Relaxed point defects in MgMoN2 (P63/mmc)

Each is one defect in a periodic cell, named by the atoms that it adds and removes. Nearby atoms may have rearranged, and its site needn't be the most stable one. Unless it was free, the lattice is the bulk crystal's, which may come from another functional.

Li in place of one Mo atom (LiMg24Mo23N48, charge -2, atomic moments summing to 0.9 μB), loosely relaxed in HSE06:
96
Lattice="8.7278 5.039 0 0 10.078 0 0 0 10.5266" pbc="T T T"
Mg 2.892 5.029 0.011
Mg 0.003 5.056 0.004
Mg 4.384 7.549 0.011
Mg 1.456 7.581 0.014
Mg 2.928 10.068 0.006
Mg 5.839 10.066 0.014
Mg 4.347 12.584 0.012
Mg 7.275 12.617 0.01
Mg 1.422 2.497 0.094
Mg 8.726 5.078 0.089
Mg 7.307 7.536 0.09
N 7.167 5.819 1.339
N 8.721 8.505 1.345
N 1.541 10.854 1.345
N 2.891 3.352 1.352
N 1.457 5.911 1.354
N 4.338 5.863 1.355
N 2.945 8.382 1.351
N 5.849 8.377 1.359
N 4.395 10.9 1.352
N 7.277 10.955 1.353
N 5.793 13.419 1.355
N 8.721 13.472 1.359
Li 0.011 1.677 2.635
Mo 1.432 4.218 2.629
Mo 4.333 4.181 2.629
Mo 7.225 4.211 2.629
Mo 2.908 6.719 2.629
Mo 5.806 6.669 2.629
Mo 0.003 6.761 2.629
Mo 4.403 9.219 2.629
Mo 1.515 9.263 2.629
Mo 7.326 9.276 2.629
Mo 2.914 11.729 2.629
Mo 5.819 11.754 2.629
N 2.891 3.351 3.906
N 7.168 5.819 3.921
N 1.458 5.911 3.906
N 4.339 5.862 3.903
N 2.946 8.381 3.908
N 5.85 8.377 3.899
N 8.721 8.505 3.914
N 1.542 10.854 3.912
N 4.396 10.9 3.907
N 7.278 10.954 3.906
N 5.793 13.418 3.904
N 8.722 13.472 3.9
Mg 1.422 2.498 5.165
Mg 2.892 5.029 5.248
Mg 8.726 5.078 5.17
Mg 4.384 7.549 5.248
Mg 7.307 7.536 5.17
Mg 1.456 7.58 5.244
Mg 5.839 10.066 5.245
Mg 4.348 12.584 5.247
Mg 7.275 12.617 5.249
Mg 5.801 5.027 5.26
Mg 0.003 5.056 5.255
Mg 2.928 10.068 5.253
N 0.002 1.679 6.611
N 2.909 1.679 6.618
N 1.457 4.194 6.617
N 4.36 4.194 6.613
N 0.003 6.724 6.613
N 2.912 6.717 6.613
N 5.822 6.719 6.618
N 1.455 9.238 6.618
N 4.372 9.234 6.614
N 7.275 9.235 6.618
N 5.821 11.757 6.614
N 7.277 14.276 6.618
Mo 0.001 3.358 7.893
Mo 2.905 3.355 7.893
Mo 1.457 5.879 7.893
Mo 4.364 5.878 7.893
Mo 7.273 5.878 7.893
Mo 0.002 8.403 7.893
Mo 2.911 8.396 7.893
Mo 5.825 8.395 7.893
Mo 1.456 10.917 7.893
Mo 4.366 10.917 7.893
Mo 7.274 10.917 7.893
Mo 5.819 13.435 7.893
N 0.002 1.678 9.175
N 2.909 1.68 9.168
N 1.457 4.195 9.168
N 4.36 4.194 9.172
N 0.003 6.724 9.172
N 2.911 6.717 9.173
N 5.822 6.719 9.167
N 1.455 9.238 9.168
N 4.372 9.234 9.172
N 7.275 9.235 9.168
N 5.821 11.757 9.172
N 7.277 14.276 9.167
Mg 5.801 5.027 10.525

Li in place of one Mo atom (LiMg24Mo23N48, charge -3), loosely relaxed in HSE06:
96
Lattice="8.7278 5.039 0 0 10.078 0 0 0 10.5266" pbc="T T T"
Mg 2.892 5.025 0.021
Mg 5.804 5.028 0.014
Mg 0.002 5.057 0.016
Mg 4.384 7.546 0.023
Mg 1.457 7.581 0.023
Mg 2.927 10.068 0.02
Mg 5.84 10.067 0.023
Mg 4.346 12.585 0.023
Mg 7.277 12.62 0.021
Mg 0.003 0.042 0.11
Mg 1.42 2.498 0.109
Mg 7.31 7.538 0.111
N 0 3.465 1.345
N 7.181 5.825 1.345
N 4.333 5.858 1.346
N 1.546 10.865 1.343
N 7.276 10.955 1.346
N 5.792 13.418 1.35
N 2.89 3.348 1.35
N 1.458 5.911 1.351
N 0 8.421 1.351
N 2.94 8.379 1.35
N 5.839 8.386 1.355
N 4.396 10.903 1.35
Li 0.001 1.685 2.641
Mo 1.422 4.22 2.63
Mo 4.335 4.181 2.629
Mo 7.235 4.217 2.63
Mo 2.912 6.717 2.629
Mo 5.81 6.673 2.629
Mo 0.001 6.755 2.629
Mo 4.396 9.221 2.629
Mo 1.492 9.255 2.629
Mo 7.306 9.268 2.628
Mo 2.911 11.718 2.63
Mo 5.823 11.756 2.629
N 2.891 3.347 3.908
N 7.181 5.826 3.915
N 1.459 5.911 3.908
N 4.334 5.858 3.913
N 0.001 8.421 3.907
N 2.94 8.378 3.908
N 5.839 8.386 3.903
N 8.727 8.502 3.914
N 1.545 10.865 3.914
N 4.397 10.902 3.908
N 7.277 10.953 3.912
N 5.792 13.417 3.909
Mg 1.421 2.497 5.15
Mg 7.309 7.537 5.15
Mg 0.001 0.039 5.151
Mg 2.892 5.025 5.238
Mg 5.804 5.028 5.244
Mg 0.002 5.056 5.242
Mg 4.384 7.546 5.236
Mg 1.457 7.58 5.235
Mg 2.927 10.068 5.238
Mg 5.84 10.067 5.236
Mg 4.346 12.585 5.236
Mg 7.276 12.619 5.238
N 0.002 1.679 6.61
N 2.909 1.679 6.618
N 1.457 4.195 6.618
N 4.362 4.194 6.615
N 0.004 6.723 6.615
N 2.912 6.717 6.613
N 5.823 6.719 6.617
N 1.455 9.239 6.618
N 4.372 9.234 6.614
N 7.276 9.234 6.617
N 5.821 11.757 6.613
N 7.279 14.278 6.618
Mo 1.455 0.84 7.893
Mo 0 3.356 7.892
Mo 2.905 3.356 7.893
Mo 1.458 5.878 7.893
Mo 4.365 5.879 7.893
Mo 7.276 5.881 7.892
Mo 0.002 8.403 7.893
Mo 2.911 8.397 7.893
Mo 5.826 8.394 7.893
Mo 4.366 10.916 7.892
Mo 7.273 10.918 7.893
Mo 5.822 13.435 7.893
N 0.003 1.678 9.175
N 2.91 1.68 9.168
N 1.456 4.194 9.168
N 4.362 4.194 9.17
N 0.004 6.723 9.171
N 2.912 6.718 9.172
N 5.824 6.719 9.168
N 1.455 9.238 9.168
N 4.372 9.234 9.172
N 7.276 9.234 9.167
N 5.821 11.757 9.172
N 7.279 14.279 9.168

Li in place of one Mo atom (LiMg24Mo23N48, charge +1), loosely relaxed in HSE06:
96
Lattice="8.7278 5.039 0 0 10.078 0 0 0 10.5266" pbc="T T T"
Mg 0.01 0.036 0.057
Mg 1.436 2.501 0.054
Mg 7.309 7.545 0.064
N 7.174 5.803 1.349
N 1.585 10.841 1.336
N 2.879 3.333 1.374
N 5.789 3.348 1.365
N 0.025 3.482 1.354
N 1.458 5.925 1.362
N 4.34 5.874 1.364
N 2.943 8.389 1.364
N 5.855 8.383 1.368
N 0.01 8.457 1.375
N 4.396 10.91 1.365
N 7.278 10.957 1.362
Li 0.004 1.697 2.624
Mo 4.325 4.186 2.63
Mo 7.196 4.234 2.626
Mo 1.394 4.256 2.624
Mo 2.914 6.73 2.632
Mo 5.804 6.681 2.638
Mo 4.409 9.222 2.631
Mo 1.533 9.268 2.632
Mo 7.314 9.283 2.64
Mo 2.941 11.703 2.629
Mo 5.822 11.761 2.632
Mo 8.726 11.81 2.63
N 2.878 3.335 3.886
N 5.788 3.346 3.9
N 0.015 3.483 3.909
N 7.172 5.808 3.913
N 1.457 5.929 3.902
N 4.341 5.877 3.896
N 2.943 8.39 3.9
N 5.857 8.382 3.899
N 0.006 8.459 3.885
N 1.589 10.839 3.926
N 4.397 10.909 3.898
N 7.277 10.953 3.899
Mg 0.009 0.037 5.204
Mg 1.434 2.502 5.203
Mg 7.308 7.544 5.203
Mg 4.355 2.516 5.271
Mg 2.895 5.034 5.263
Mg 5.803 5.03 5.285
Mg 0.01 5.068 5.282
Mg 1.459 7.582 5.269
Mg 4.387 7.554 5.27
Mg 2.944 10.066 5.288
Mg 5.843 10.073 5.27
Mg 7.279 12.623 5.265
N 0.007 1.682 6.615
N 2.917 1.684 6.622
N 1.462 4.2 6.623
N 4.364 4.202 6.62
N 7.283 4.204 6.625
N 0.004 6.73 6.62
N 2.92 6.721 6.62
N 5.828 6.722 6.626
N 1.461 9.24 6.624
N 4.383 9.236 6.622
N 7.282 9.241 6.626
N 5.828 11.76 6.62
Mo 0.008 3.363 7.895
Mo 2.912 3.361 7.893
Mo 1.464 5.884 7.893
Mo 4.369 5.881 7.897
Mo 7.281 5.881 7.896
Mo 0.007 8.407 7.894
Mo 2.919 8.4 7.894
Mo 5.833 8.399 7.897
Mo 1.464 10.92 7.893
Mo 4.375 10.92 7.894
Mo 7.281 10.923 7.897
Mo 5.826 13.438 7.894
N 0.008 1.683 9.174
N 2.915 1.683 9.163
N 1.464 4.202 9.165
N 4.362 4.197 9.168
N 0.009 6.732 9.168
N 2.915 6.723 9.169
N 5.828 6.724 9.167
N 1.462 9.243 9.162
N 4.379 9.238 9.169
N 7.282 9.239 9.167
N 5.824 11.763 9.17
N 7.282 14.279 9.165
Mg 4.356 2.515 10.517
Mg 2.899 5.036 10.523
Mg 5.804 5.033 10.505
Mg 0.007 5.067 10.507
Mg 1.46 7.584 10.52
Mg 4.388 7.553 10.523
Mg 2.944 10.065 10.501
Mg 5.846 10.072 10.524
Mg 7.28 12.62 10.523
